Relaxed structures from a DFT study of these cases:
- bis(ethylcyclopentadienyl)ruthenium adsorbed on a full inhibitor layer of pivalic acid (bound by tBuCOOH + OH* → C5H9O2* + H2O; 2.8 per nm²) on amorphous SiO2 with 4.1 OH per nm²
- the reaction O-H* + Ru(EtCp)2 → O-Ru(EtCp)* + EtCpH (Ru(EtCp)2 = bis(ethylcyclopentadienyl)ruthenium) at a full inhibitor layer of pivalic acid (bound by tBuCOOH + OH* → C5H9O2* + H2O; 2.8 per nm²) on amorphous SiO2 with 4.1 OH per nm²
- the reaction [C5H9O2]* + Ru(EtCp)2 → EtCp* + [C5H9O2]Ru(EtCp) (Ru(EtCp)2 = bis(ethylcyclopentadienyl)ruthenium) at a full inhibitor layer of pivalic acid (bound by tBuCOOH + OH* → C5H9O2* + H2O; 2.8 per nm²) on amorphous SiO2 with 4.1 OH per nm²
- bis(ethylcyclopentadienyl)ruthenium adsorbed on a full inhibitor layer of pivalic acid (bound by tBuCOOH + OH* → C5H9O2* + H2O; 2.8 per nm²), less one molecule per cell, on amorphous SiO2 with 4.1 OH per nm²
- the reaction O-H* + Ru(EtCp)2 → O-Ru(EtCp)* + EtCpH (Ru(EtCp)2 = bis(ethylcyclopentadienyl)ruthenium) at a full inhibitor layer of pivalic acid (bound by tBuCOOH + OH* → C5H9O2* + H2O; 2.8 per nm²), less one molecule per cell, on amorphous SiO2 with 4.1 OH per nm²
- the reaction [C5H9O2]* + Ru(EtCp)2 → EtCp* + [C5H9O2]Ru(EtCp) (Ru(EtCp)2 = bis(ethylcyclopentadienyl)ruthenium) at a full inhibitor layer of pivalic acid (bound by tBuCOOH + OH* → C5H9O2* + H2O; 2.8 per nm²), less one molecule per cell, on amorphous SiO2 with 4.1 OH per nm²

They can include metastable forms and reference structures, such as a clean host or a free molecule. Learned potentials proposed many of the starting structures, and made any amorphous part.

A slab (C34H62O64RuSi29), relaxed in r2SCAN+rVV10 with the first 34 atoms held:
190
Lattice="12.0481 0 0 -0.1842 12.0409 0 0 0 32.5" pbc="T T F"
H 6.495 8.504 6
H 1.397 2.37 6.221
H 5.891 4.253 6.189
H 11.44 11.547 6.236
O 0.269 11.591 6.618
O 0.771 2.226 6.933
O 8.161 3.645 7.092
H 10.633 4.226 7.212
Si 6.606 3.958 7.436
Si 6.571 8.685 7.449
Si 0.771 0.764 7.654
O 7.192 10.182 7.744
H 2.94 4.14 7.884
Si 9.444 3.98 8.027
O 5.941 2.668 8.148
O 7.549 7.546 8.092
O 5.076 8.57 8.086
O 2.237 0.405 8.21
O 6.488 5.182 8.481
O 9.145 0.083 8.704
O 11.695 0.874 8.784
O 9.067 5.368 8.81
O 3.884 10.753 8.875
O 9.703 2.679 8.951
Si 7.654 6.183 8.968
Si 7.948 10.878 9.001
Si 3.326 0.06 9.347
Si 10.2 1.178 9.301
Si 4.285 9.267 9.312
O 8.806 9.659 9.647
O 2.968 8.441 9.835
O 6.863 11.426 10.101
O 5.329 9.28 10.562
O 2.308 11.819 10.685
Si 2.996 4.292 9.329
O 2.993 5.887 9.464
O 4.471 1.163 9.659
Si 5.351 2.519 9.654
O 4.363 3.741 9.99
O 1.779 3.586 10.141
O 7.34 6.441 10.533
Si 2.846 7.023 10.57
O 6.547 2.649 10.748
O 10.323 1.097 10.909
Si 9.197 9.485 11.217
O 1.395 6.81 11.27
O 10.686 10.016 11.468
O 11.734 3.253 11.595
O 4.13 7.023 11.574
Si 1.304 3.307 11.669
O 9.018 7.975 11.748
Si 7.092 11.486 11.71
O 9.041 3.169 11.795
Si 10.448 2.346 11.947
Si 4.979 8.384 11.912
Si 7.582 2.469 11.972
Si 7.696 7.066 11.977
Si 1.999 0.293 12.134
O 7.885 0.886 12.086
O 8.177 10.374 12.089
O 1.988 1.93 12.217
O 0.296 11.858 12.322
O 6.408 7.917 12.515
O 1.712 4.589 12.613
Si 1.165 6.124 12.724
O 5.838 11.267 12.706
Si 11.414 10.633 12.772
O 3.994 9.234 12.868
O 8.062 5.924 13.059
O 2.737 11.597 13.244
O 11.701 6.113 13.334
O 0.281 9.406 13.297
O 10.716 1.794 13.439
O 6.994 2.893 13.43
O 1.911 7.177 13.725
O 10.299 11.239 13.81
Si 3.359 10.273 13.945
Si 1.145 8.505 14.327
Si 10.152 0.666 14.441
Si 5.913 11.357 14.356
Si 8.588 5.654 14.557
Si 7.255 1.959 14.738
O 9.128 4.146 14.726
O 6.069 0.874 14.764
O 8.645 1.138 14.785
H 0.695 3 14.946
Si 11.36 6.495 14.898
O 2.31 9.46 14.88
O 4.547 10.721 14.928
H 2.392 3.515 14.978
O 9.773 6.664 15.016
H 4.439 7.648 15.006
O 7.206 10.667 14.996
H 7.239 9.694 15.111
H 4.529 5.905 15.307
O 0.036 7.883 15.34
O 7.359 8.054 15.331
C 1.603 3.025 15.551
O 7.322 5.857 15.624
O 0.583 11.706 15.616
H 1.909 1.994 15.741
H 9.269 3.872 15.659
O 11.893 5.254 15.835
C 4.458 6.886 15.785
O 10.833 0.655 15.938
C 6.852 7.088 15.867
O 7.054 2.788 16.139
H 3.52 6.934 16.338
C 11.655 11.856 16.306
H 10.476 9.446 16.45
C 0.96 5.172 16.622
H 5.384 9.281 16.686
C 5.634 7.119 16.752
C 1.359 3.738 16.889
H 9.305 10.686 16.913
O 1.531 6.144 17.041
H 11.349 3.026 17.076
H 6.703 0.212 17.159
H 3.464 4.168 17.194
H 0.855 9.613 17.241
C 10.193 10.144 17.24
C 7.803 2.719 17.264
O 8.911 3.206 17.303
H 5.739 5.028 17.312
C 5.508 8.487 17.42
H 5.141 2.13 17.599
C 0.227 3.044 17.646
C 11.354 11.102 17.588
C 2.628 3.72 17.73
H 0.534 2.017 17.838
C 5.679 6.003 17.793
H 8.315 0.181 17.886
C 7.275 0.465 18.049
H 2.882 2.685 17.966
H 8.827 7.375 18.012
H 11.51 7.682 17.982
H 6.388 8.711 18.03
C 0.539 10.312 18.015
H 4.63 8.488 18.069
H 9.944 9.57 18.137
H 1.378 10.981 18.219
H 10.411 0.774 18.343
C 7.149 1.959 18.407
H 4.77 6.039 18.398
C 5.668 2.313 18.533
H 6.54 6.113 18.455
H 0.032 3.531 18.605
C 9.535 6.829 18.621
C 10.951 7.001 18.605
C 11.089 0.004 18.711
H 2.493 4.268 18.665
H 5.523 3.357 18.815
H 0.313 9.741 18.917
H 6.7 11.917 18.882
H 11.942 0.497 19.181
H 5.22 1.689 19.31
C 11.516 6.083 19.539
H 10.388 11.467 19.479
H 8.942 1.982 19.633
C 9.232 5.804 19.568
C 7.887 2.241 19.71
H 0.522 5.978 19.743
H 8.247 5.436 19.812
H 7.818 3.294 19.982
C 10.456 5.334 20.145
H 6.917 7.669 20.209
H 7.441 1.649 20.512
H 10.647 3.269 20.575
Ru 10.19 7.444 20.615
H 8.821 10.039 20.628
H 6.528 9.296 20.761
H 11.5 10.064 20.958
C 10.6 4.216 21.128
C 6.532 8.244 21.053
H 5.497 7.947 21.231
C 9.388 9.373 21.262
H 0.7 4.288 21.437
C 10.807 9.383 21.428
H 9.694 4.164 21.739
C 11.828 4.332 22.022
C 8.841 8.335 22.084
C 7.395 8.009 22.285
C 11.15 8.35 22.351
H 11.822 5.281 22.562
H 7.315 6.965 22.602
H 11.86 3.519 22.748
H 0.098 8.107 22.688
C 9.94 7.709 22.757
H 7.01 8.611 23.119
H 9.856 6.892 23.459

A slab (C34H62O64RuSi29), relaxed in r2SCAN+rVV10 with the first 34 atoms held:
190
Lattice="12.0481 0 0 -0.1842 12.0409 0 0 0 32.5" pbc="T T F"
H 6.495 8.504 6
H 1.397 2.37 6.221
H 5.891 4.253 6.189
H 11.44 11.547 6.236
O 0.269 11.591 6.618
O 0.771 2.226 6.933
O 8.161 3.645 7.092
H 10.633 4.226 7.212
Si 6.606 3.958 7.436
Si 6.571 8.685 7.449
Si 0.771 0.764 7.654
O 7.192 10.182 7.744
H 2.94 4.14 7.884
Si 9.444 3.98 8.027
O 5.941 2.668 8.148
O 7.549 7.546 8.092
O 5.076 8.57 8.086
O 2.237 0.405 8.21
O 6.488 5.182 8.481
O 9.145 0.083 8.704
O 11.695 0.874 8.784
O 9.067 5.368 8.81
O 3.884 10.753 8.875
O 9.703 2.679 8.951
Si 7.654 6.183 8.968
Si 7.948 10.878 9.001
Si 3.326 0.06 9.347
Si 10.2 1.178 9.301
Si 4.285 9.267 9.312
O 8.806 9.659 9.647
O 2.968 8.441 9.835
O 6.863 11.426 10.101
O 5.329 9.28 10.562
O 2.308 11.819 10.685
Si 3.004 4.296 9.328
O 3.008 5.892 9.464
O 4.474 1.162 9.659
Si 5.356 2.517 9.659
O 4.372 3.744 9.991
O 1.788 3.588 10.134
O 7.326 6.449 10.524
Si 2.841 7.021 10.577
O 6.544 2.637 10.77
O 10.34 1.103 10.91
Si 9.196 9.489 11.216
O 1.403 6.767 11.291
O 10.672 10.043 11.481
O 11.745 3.276 11.591
O 4.129 7.032 11.582
Si 1.319 3.313 11.665
O 9.023 7.974 11.735
Si 7.093 11.482 11.713
O 9.051 3.169 11.782
Si 10.466 2.359 11.941
Si 4.976 8.395 11.915
Si 7.601 2.459 11.98
Si 7.689 7.081 11.958
Si 2.013 0.298 12.135
O 7.901 0.875 12.096
O 8.173 10.365 12.094
O 1.981 1.927 12.204
O 0.331 11.813 12.343
O 6.412 7.938 12.506
O 1.769 4.569 12.616
O 5.847 11.263 12.721
Si 1.227 6.096 12.773
Si 11.408 10.627 12.793
O 4 9.243 12.883
O 8.032 5.936 13.039
O 2.803 11.636 13.216
O 0.191 9.35 13.336
O 10.738 1.81 13.434
O 11.775 6.051 13.423
O 7.063 2.872 13.462
O 1.971 7.241 13.673
Si 3.377 10.31 13.938
O 10.349 11.26 13.873
H 4.735 5.642 14.085
Si 1.161 8.505 14.311
Si 5.938 11.327 14.373
Si 10.235 0.702 14.483
Si 8.634 5.711 14.513
O 9.29 4.25 14.665
O 6.148 0.838 14.795
Si 7.318 1.932 14.766
O 2.254 9.556 14.846
O 8.725 1.139 14.867
Si 11.326 6.525 14.919
O 9.749 6.842 14.882
O 4.555 10.727 14.947
H 7.195 9.62 15.043
O 7.227 10.589 14.98
C 4.729 5.251 15.107
H 4.123 7.899 15.08
H 5.394 4.392 15.151
O 1.042 0.374 15.307
H 3.712 4.936 15.331
O 0.154 7.815 15.395
O 6.826 7.942 15.373
O 1.565 5.009 15.537
H 9.361 3.93 15.594
O 7.405 5.799 15.609
C 6.519 6.812 15.673
O 10.979 0.73 15.966
O 7.078 2.796 16.145
C 5.159 6.337 16.111
C 4.169 7.485 16.083
C 0.204 0.292 16.169
O 11.519 5.425 16.156
H 3.174 7.114 16.334
C 0.711 4.951 16.392
H -0.054 9.681 16.67
H 4.43 8.292 16.77
H 2.166 10.828 17.001
H 1.735 2.526 17.138
C 7.865 2.829 17.241
O 8.973 3.315 17.194
H 10.503 10.448 17.222
H 6.253 0.582 17.341
H 2.959 3.775 17.294
H 8.548 9.947 17.347
C 11.562 10.317 17.438
H 6.024 4.936 17.505
C 5.304 5.749 17.515
C 0.231 11.672 17.525
H 7.973 0.263 17.606
C 2.048 3.38 17.742
H 2.449 0.361 17.792
H 11.317 3.063 17.836
C 0.949 4.44 17.798
H 4.346 5.349 17.849
H 6.18 8.816 17.754
C 1.722 11.456 17.772
H 8.201 5.802 17.89
H 5.226 2.756 18.013
H 10.518 7.149 17.99
C 7.071 0.684 18.053
H 2.328 6.099 18.181
H 5.641 6.502 18.234
C 8.076 9.839 18.31
C 11.723 3.885 18.423
H 11.651 9.799 18.397
H 10.805 0.676 18.468
C 7.274 2.152 18.462
H 10.95 4.644 18.502
C 6.805 9.234 18.527
C 1.424 5.663 18.607
H 0.65 6.431 18.646
C 11.85 0.437 18.668
H 1.85 10.967 18.739
H 0.345 1.363 18.839
H 2.276 3.03 18.752
C 8.672 6.17 18.787
C 9.911 6.877 18.841
H 6.835 0.099 18.942
C 5.909 2.722 18.862
H 5.994 3.721 19.291
H 3.968 10.121 19.325
H 9.202 1.773 19.386
H 11.946 3.518 19.428
H 5.478 2.063 19.619
C 8.256 2.258 19.624
H 1.639 5.347 19.631
Ru 8.346 8.143 19.617
C 8.568 10.291 19.574
H 11.718 11.883 19.584
H 9.499 10.809 19.746
H 8.468 3.3 19.867
C 6.502 9.287 19.924
C 8.189 6.033 20.125
H 4.889 7.914 20.098
C 10.195 7.165 20.212
H 7.272 5.547 20.427
C 4.13 9.912 20.384
H 7.829 1.768 20.501
H 11.062 7.693 20.579
C 5.22 8.851 20.555
C 7.593 9.957 20.567
H 3.183 9.581 20.816
H 4.417 10.849 20.867
C 9.127 6.648 21.017
H 5.385 8.642 21.616
H 7.658 10.171 21.624
C 9.031 6.66 22.51
H 7.974 6.696 22.789
H 9.445 8.765 22.775
H 9.415 5.706 22.894
H 10.857 7.732 22.996
C 9.783 7.807 23.173
H 9.627 7.803 24.253

A slab (C34H62O64RuSi29), relaxed in r2SCAN+rVV10 with the first 34 atoms held:
190
Lattice="12.0481 0 0 -0.1842 12.0409 0 0 0 32.5" pbc="T T F"
H 6.495 8.504 6
H 1.397 2.37 6.221
H 5.891 4.253 6.189
H 11.44 11.547 6.236
O 0.269 11.591 6.618
O 0.771 2.226 6.933
O 8.161 3.645 7.092
H 10.633 4.226 7.212
Si 6.606 3.958 7.436
Si 6.571 8.685 7.449
Si 0.771 0.764 7.654
O 7.192 10.182 7.744
H 2.94 4.14 7.884
Si 9.444 3.98 8.027
O 5.941 2.668 8.148
O 7.549 7.546 8.092
O 5.076 8.57 8.086
O 2.237 0.405 8.21
O 6.488 5.182 8.481
O 9.145 0.083 8.704
O 11.695 0.874 8.784
O 9.067 5.368 8.81
O 3.884 10.753 8.875
O 9.703 2.679 8.951
Si 7.654 6.183 8.968
Si 7.948 10.878 9.001
Si 3.326 0.06 9.347
Si 10.2 1.178 9.301
Si 4.285 9.267 9.312
O 8.806 9.659 9.647
O 2.968 8.441 9.835
O 6.863 11.426 10.101
O 5.329 9.28 10.562
O 2.308 11.819 10.685
Si 3.009 4.295 9.325
O 3.027 5.891 9.45
O 4.473 1.16 9.659
Si 5.353 2.516 9.651
O 4.373 3.74 9.993
O 1.793 3.58 10.127
O 7.341 6.436 10.534
Si 2.844 7.016 10.565
O 6.563 2.637 10.728
O 10.34 1.11 10.91
Si 9.193 9.49 11.22
O 1.397 6.749 11.254
O 10.674 10.029 11.498
O 11.751 3.278 11.585
O 4.123 7.032 11.579
Si 1.325 3.313 11.659
O 9.021 7.976 11.74
Si 7.095 11.499 11.711
O 9.054 3.187 11.774
Si 10.466 2.372 11.933
Si 7.602 2.477 11.947
Si 4.98 8.387 11.913
Si 7.697 7.072 11.972
Si 1.996 0.288 12.134
O 7.911 0.894 12.084
O 8.158 10.366 12.091
O 1.977 1.921 12.21
O 0.303 11.832 12.349
O 6.41 7.918 12.511
O 1.773 4.575 12.599
Si 1.232 6.109 12.75
O 5.843 11.314 12.718
Si 11.376 10.651 12.816
O 4.033 9.252 12.891
O 8.067 5.946 13.069
O 2.754 11.607 13.236
O 10.721 1.841 13.438
O 7 2.924 13.391
O 11.778 6.058 13.397
O 0.161 9.408 13.428
O 1.95 7.295 13.612
O 10.243 11.297 13.81
Si 3.378 10.293 13.949
Si 1.156 8.518 14.339
Si 10.138 0.728 14.443
Si 5.916 11.412 14.366
Si 8.613 5.717 14.562
Si 7.245 2.024 14.719
O 9.144 4.209 14.747
O 6.07 0.928 14.779
O 8.646 1.226 14.817
Si 11.393 6.467 14.929
O 2.314 9.494 14.879
O 4.553 10.765 14.94
O 9.811 6.734 14.987
O 7.215 10.742 15.017
H 7.266 9.766 15.099
H 4.394 7.65 15.194
O 7.364 8.12 15.28
O 1.79 5.152 15.356
O 0.177 7.781 15.423
O 0.54 11.682 15.503
H 4.492 5.933 15.613
H 9.261 3.933 15.682
O 7.366 5.938 15.657
O 10.849 0.707 15.935
C 6.898 7.17 15.879
O 11.712 5.256 16.029
C 4.487 6.945 16.021
H 1.058 2.141 16.082
O 7.001 2.914 16.074
C 0.937 4.822 16.149
H 2.693 2.794 16.185
C 11.678 11.901 16.26
H 3.601 7.054 16.65
H 5.445 9.383 16.7
H 10.49 9.538 16.676
C 1.779 2.611 16.752
C 5.748 7.235 16.857
C 7.675 2.873 17.238
H 9.377 10.813 17.197
H 7.17 0.251 17.33
H 5.104 1.739 17.278
O 8.795 3.327 17.331
C 1.223 3.92 17.331
H 0.902 9.673 17.282
H 3.202 4.786 17.535
H 5.915 5.176 17.521
C 5.669 8.637 17.459
C 10.294 10.279 17.455
H 2.004 1.914 17.563
H 11.277 3.115 17.637
C 11.485 11.246 17.614
C 5.912 6.178 17.95
H 6.607 8.91 17.948
C 0.696 10.473 17.994
H 1.569 11.129 18.015
C 2.318 4.617 18.148
C 5.421 2.23 18.198
H 5.054 3.257 18.182
C -0.014 3.674 18.185
H 4.873 8.663 18.206
C 7.399 0.704 18.297
H 9.385 7.377 18.313
H 10.579 0.946 18.352
C 6.939 2.176 18.371
H 10.143 9.753 18.401
H 8.472 0.62 18.473
H 11.584 4.608 18.516
H 1.971 5.58 18.531
H 6.846 6.318 18.5
C 11.352 0.255 18.682
H 5.082 6.254 18.658
H -0.051 7.775 18.764
H 0.193 0.836 18.929
H 4.951 1.718 19.041
H 2.593 3.987 18.998
H 0.562 10.033 18.985
H 6.873 0.136 19.068
H 0.266 3.098 19.07
C 9.952 6.962 19.134
C 11.344 7.17 19.374
H 10.825 11.797 19.589
C 7.362 2.787 19.706
H 8.447 2.803 19.806
H 6.994 3.812 19.793
H 2.133 7.598 19.772
C 9.458 6.082 20.142
H 8.449 5.713 20.229
H 6.995 8.013 20.242
H 6.613 9.722 20.43
H 6.939 2.202 20.525
C 11.721 6.427 20.541
H 8.903 10.461 20.52
H 1.506 5.386 20.781
C 1.951 7.491 20.844
C 6.531 8.743 20.907
C 10.546 5.752 21.006
H 5.468 8.508 20.993
C 1.038 6.309 21.143
Ru 10.22 7.896 21.106
H 1.501 8.422 21.196
H 11.512 10.527 21.215
H 2.919 7.367 21.332
C 9.36 9.899 21.321
C 10.742 9.935 21.684
H 10.501 5.095 21.862
H 0.929 6.188 22.225
C 8.681 9.006 22.212
C 7.213 8.725 22.267
H 7.063 7.753 22.746
C 10.927 9.067 22.802
H 6.739 9.465 22.923
C 9.659 8.496 23.123
H 11.856 8.886 23.319
H 9.459 7.804 23.927

A slab (C20H44O64Si29), relaxed in r2SCAN+rVV10 with the first 34 atoms held:
157
Lattice="12.0481 0 0 -0.1842 12.0409 0 0 0 27.5" pbc="T T F"
H 6.495 8.504 6
H 1.397 2.37 6.221
H 5.891 4.253 6.189
H 11.44 11.547 6.235
O 0.269 11.591 6.618
O 0.771 2.226 6.933
O 8.161 3.645 7.092
H 10.633 4.226 7.212
Si 6.606 3.958 7.436
Si 6.571 8.685 7.449
Si 0.771 0.764 7.654
O 7.192 10.182 7.743
H 2.94 4.14 7.884
Si 9.444 3.98 8.027
O 5.941 2.668 8.148
O 7.549 7.546 8.092
O 5.076 8.57 8.086
O 2.237 0.405 8.21
O 6.488 5.182 8.481
O 9.145 0.083 8.704
O 11.695 0.874 8.784
O 9.067 5.368 8.81
O 3.884 10.753 8.875
O 9.703 2.679 8.951
Si 7.654 6.183 8.968
Si 7.948 10.878 9
Si 3.326 0.06 9.347
Si 10.2 1.178 9.301
Si 4.285 9.267 9.312
O 8.806 9.659 9.647
O 2.968 8.441 9.835
O 6.863 11.426 10.101
O 5.329 9.28 10.562
O 2.308 11.819 10.685
Si 2.996 4.288 9.33
O 2.992 5.884 9.467
O 4.472 1.162 9.66
Si 5.353 2.518 9.655
O 4.365 3.74 9.991
O 1.781 3.577 10.14
O 7.334 6.446 10.528
Si 2.845 7.023 10.57
O 6.55 2.646 10.75
O 10.327 1.094 10.909
Si 9.199 9.485 11.216
O 1.395 6.809 11.271
O 10.688 10.013 11.466
O 11.738 3.246 11.604
O 4.128 7.025 11.576
Si 1.308 3.3 11.669
O 9.02 7.974 11.743
Si 7.092 11.485 11.712
O 9.047 3.162 11.802
Si 4.98 8.385 11.912
Si 10.453 2.336 11.955
Si 7.587 2.465 11.973
Si 7.694 7.071 11.97
Si 2.001 0.289 12.136
O 7.892 0.883 12.085
O 8.177 10.372 12.09
O 1.991 1.926 12.223
O 0.299 11.853 12.324
O 6.41 7.922 12.512
O 1.722 4.584 12.607
Si 1.17 6.117 12.723
O 5.844 11.275 12.718
Si 11.419 10.625 12.77
O 4.003 9.234 12.876
O 8.057 5.925 13.045
O 2.74 11.592 13.243
O 11.708 6.1 13.336
O 0.287 9.397 13.293
O 10.726 1.778 13.447
O 6.997 2.884 13.432
O 1.921 7.167 13.724
O 10.307 11.225 13.814
Si 3.364 10.273 13.949
Si 1.152 8.496 14.322
Si 5.917 11.364 14.37
Si 10.16 0.65 14.451
Si 8.591 5.656 14.537
Si 7.268 1.959 14.744
O 9.145 4.153 14.68
O 6.079 0.878 14.789
O 8.657 1.136 14.792
Si 11.359 6.487 14.896
O 2.314 9.454 14.878
O 4.545 10.731 14.936
H 0.767 3.031 14.98
H 2.416 3.679 15.025
O 9.771 6.671 15.004
O 7.206 10.666 15.009
H 4.362 7.58 15.093
H 7.234 9.692 15.106
O 0.048 7.869 15.334
O 7.323 8.041 15.297
H 4.515 5.843 15.401
C 1.669 3.115 15.588
H 9.293 3.876 15.614
O 7.328 5.847 15.614
O 0.611 11.735 15.63
H 2.058 2.109 15.755
O 11.881 5.248 15.841
C 4.44 6.825 15.875
C 6.844 7.073 15.856
O 10.826 0.61 15.957
O 7.079 2.799 16.143
C 11.671 11.83 16.311
H 10.461 9.457 16.363
H 3.527 6.855 16.473
C 0.881 5.199 16.725
H 5.383 9.255 16.692
C 5.655 7.098 16.784
C 1.375 3.781 16.937
H 9.303 10.639 16.989
H 11.404 2.956 17.088
C 7.862 2.812 17.24
O 8.965 3.316 17.221
H 0.818 9.476 17.21
C 10.216 10.088 17.219
H 6.745 0.313 17.301
H 3.452 4.313 17.272
O 1.311 6.177 17.272
H 5.82 5.021 17.374
C 5.527 8.473 17.434
C 11.384 11.031 17.574
H 5.227 2.255 17.73
C 0.274 3.007 17.669
H 0.634 1.992 17.835
C 2.635 3.813 17.793
C 5.77 6.003 17.843
H 8.418 0.324 17.87
H 2.942 2.788 18.009
H 6.415 8.714 18.024
C 0.568 10.22 17.963
C 7.396 0.599 18.128
H 4.66 8.474 18.097
H 10.024 9.435 18.074
H 1.435 10.868 18.101
H 10.451 0.67 18.414
C 7.273 2.104 18.445
H 4.891 6.034 18.49
H 6.661 6.138 18.461
C 5.794 2.438 18.641
H 0.05 3.454 18.64
H 2.464 4.334 18.735
C 10.973 11.947 18.734
H 5.65 3.476 18.942
H 0.372 9.696 18.901
H 7.098 0.031 19.011
H 12.025 0.403 19.169
H 5.391 1.8 19.43
H 10.506 11.344 19.516
H 9.129 2.189 19.575
C 8.08 2.457 19.69
H 8.028 3.527 19.898
H 7.675 1.919 20.549

A slab (C20H44O64Si29), relaxed in r2SCAN+rVV10 with the first 34 atoms held:
157
Lattice="12.0481 0 0 -0.1842 12.0409 0 0 0 27.5" pbc="T T F"
H 6.495 8.504 6
H 1.397 2.37 6.221
H 5.891 4.253 6.189
H 11.44 11.547 6.235
O 0.269 11.591 6.618
O 0.771 2.226 6.933
O 8.161 3.645 7.092
H 10.633 4.226 7.212
Si 6.606 3.958 7.436
Si 6.571 8.685 7.449
Si 0.771 0.764 7.654
O 7.192 10.182 7.743
H 2.94 4.14 7.884
Si 9.444 3.98 8.027
O 5.941 2.668 8.148
O 7.549 7.546 8.092
O 5.076 8.57 8.086
O 2.237 0.405 8.21
O 6.488 5.182 8.481
O 9.145 0.083 8.704
O 11.695 0.874 8.784
O 9.067 5.368 8.81
O 3.884 10.753 8.875
O 9.703 2.679 8.951
Si 7.654 6.183 8.968
Si 7.948 10.878 9
Si 3.326 0.06 9.347
Si 10.2 1.178 9.301
Si 4.285 9.267 9.312
O 8.806 9.659 9.647
O 2.968 8.441 9.835
O 6.863 11.426 10.101
O 5.329 9.28 10.562
O 2.308 11.819 10.685
Si 3.001 4.3 9.332
O 2.989 5.895 9.475
O 4.472 1.166 9.657
Si 5.355 2.519 9.661
O 4.374 3.751 9.985
O 1.792 3.604 10.157
O 7.311 6.449 10.521
Si 2.845 7.027 10.586
O 6.527 2.637 10.792
O 10.334 1.102 10.905
Si 9.192 9.471 11.215
O 1.414 6.804 11.325
O 10.677 9.997 11.47
O 11.729 3.289 11.568
O 4.135 7.031 11.584
Si 1.3 3.318 11.678
O 9.012 7.956 11.735
Si 7.096 11.474 11.715
O 9.038 3.169 11.777
Si 10.457 2.365 11.923
Si 4.977 8.396 11.919
Si 7.597 2.445 11.989
Si 7.674 7.07 11.959
Si 2.001 0.297 12.131
O 7.914 0.866 12.078
O 8.178 10.358 12.094
O 1.963 1.929 12.209
O 0.318 11.802 12.269
O 6.412 7.945 12.511
O 1.713 4.576 12.655
O 5.862 11.272 12.744
Si 1.192 6.115 12.784
Si 11.444 10.595 12.755
O 3.996 9.228 12.897
O 7.992 5.91 13.031
O 2.782 11.61 13.205
O 0.277 9.338 13.267
O 10.751 1.801 13.4
O 11.73 6.111 13.405
O 7.085 2.814 13.496
O 1.945 7.18 13.775
Si 3.364 10.3 13.943
O 10.412 11.216 13.864
H 4.397 5.878 14.23
Si 1.153 8.504 14.337
Si 10.3 0.668 14.44
Si 5.944 11.295 14.4
Si 8.591 5.679 14.507
O 9.315 4.246 14.621
O 8.775 1.027 14.824
Si 7.394 1.864 14.783
O 6.206 0.79 14.883
Si 11.272 6.566 14.911
O 9.683 6.836 14.872
O 2.257 9.543 14.876
O 1.064 0.6 14.99
H 5.117 4.448 14.992
O 7.195 10.49 14.998
O 4.535 10.735 14.95
H 7.125 9.525 15.085
C 4.503 5.331 15.17
O 6.743 7.823 15.435
O 0.061 7.892 15.386
H 9.472 3.938 15.541
H 3.51 5.014 15.493
O 7.343 5.681 15.594
H 4.098 8.014 15.62
C 6.459 6.688 15.743
O 11.081 0.805 15.9
C 0.379 0.664 15.98
O 11.63 5.41 16.013
O 7.308 2.733 16.17
C 5.118 6.224 16.266
C 4.226 7.428 16.526
H 2.649 11.806 16.796
H 3.245 7.082 16.858
H 2.78 1.521 16.959
O 1.474 5.032 17.122
C 0.365 5.493 17.127
C 8.146 2.724 17.225
O 9.207 3.311 17.183
H 7.786 0.031 17.255
H 4.648 8.084 17.29
H 0.591 10.412 17.315
C 0.892 0.546 17.4
C 2.418 0.584 17.385
H 5.941 4.54 17.355
H 10.439 7.564 17.42
C 5.31 5.405 17.547
H 5.705 1.438 17.617
H 9.698 5.982 17.732
H 0.711 2.652 17.88
H 4.333 5.057 17.888
C 0.218 11.23 17.935
H 9.313 0.495 18.017
H 11.177 11.178 17.959
C 8.23 0.481 18.145
C 10.399 6.725 18.116
H 0.816 7.993 18.145
C 0.34 1.694 18.248
H 11.299 1.72 18.23
H 5.761 6.008 18.339
H 2.792 0.5 18.408
C 7.682 1.9 18.412
C 11.777 6.118 18.369
C 6.159 1.834 18.525
H 5.726 2.814 18.727
C 0.698 7.193 18.879
H 0.596 11.086 18.95
H 7.8 11.891 19.002
H 10.968 4.219 19.06
H 1.678 6.763 19.083
H 10.004 7.105 19.06
H 0.673 1.575 19.282
H 5.898 1.173 19.354
C 11.655 4.993 19.408
H 9.389 2.457 19.64
H 0.579 4.541 19.605
C 8.3 2.463 19.691
H 0.304 7.628 19.8
H 7.973 3.49 19.866
H 11.263 5.408 20.339
H 7.989 1.854 20.542
